Relaxed point defects in AgCd2GaTe4 (I-42m)

Each is one defect in a periodic cell, named by the atoms that it adds and removes. Nearby atoms may have rearranged, and its site needn't be the most stable one. Unless it was free, the lattice is the bulk crystal's, which may come from another functional.

One Ag vacancy (Ag7Cd16Ga8Te32), relaxed in r2SCAN+rVV10:
63
Lattice="-12.8482 0 0 0 -12.8482 0 19.2724 19.2724 12.5392" pbc="T T T"
Ga -3.19 -9.658 0.038
Ag -6.424 -6.424 0
Ag 0 -6.424 0
Ga -9.658 -3.19 0.038
Ag -6.424 0 0
Te 1.576 -1.576 1.309
Te -1.576 1.576 1.309
Te -4.751 -8.098 1.486
Te 1.675 -8.101 1.479
Te -8.098 -4.751 1.486
Te -1.675 -4.747 1.479
Te -4.747 -1.675 1.479
Te -8.101 1.675 1.479
Cd -3.205 -6.421 3.144
Cd 3.205 -6.427 3.144
Cd -6.421 -3.205 3.144
Cd 0.062 -3.155 3.056
Cd 3.155 -0.062 3.056
Cd -3.155 0.062 3.056
Cd -6.427 3.205 3.144
Cd -0.062 3.155 3.056
Te -4.886 -4.886 4.808
Te 1.528 -4.863 4.783
Te -1.54 -1.54 4.754
Te 4.863 -1.528 4.783
Te -4.863 1.528 4.783
Te 1.54 1.54 4.754
Te -1.528 4.863 4.783
Te 4.886 4.886 4.808
Ga 0 0 6.234
Ag -3.197 -3.197 6.262
Ga 6.424 0 6.27
Ag 3.197 3.197 6.262
Ag 9.621 3.227 6.278
Ga 0 6.424 6.27
Ga 6.424 6.424 6.306
Ag 3.227 9.621 6.278
Te 11.31 1.538 7.731
Te 1.538 11.31 7.731
Te 4.896 1.562 7.757
Te 1.562 4.896 7.757
Te 7.964 4.884 7.785
Te 4.884 7.964 7.785
Te 11.287 7.952 7.757
Te 7.952 11.287 7.757
Cd 12.845 3.219 9.395
Cd 12.852 9.629 9.395
Cd 3.219 12.845 9.395
Cd 9.629 12.852 9.395
Cd 6.362 3.269 9.483
Cd 3.269 6.362 9.483
Cd 9.579 6.487 9.483
Cd 6.487 9.579 9.483
Te 11.172 4.749 11.06
Te 14.525 8.1 11.06
Te 4.749 11.172 11.06
Te 11.175 11.175 11.053
Te 8.1 14.525 11.06
Te 14.522 14.522 11.053
Te 4.848 4.848 11.231
Te 8 8 11.231
Ga 9.614 9.614 12.502
Ga 16.083 16.083 12.502
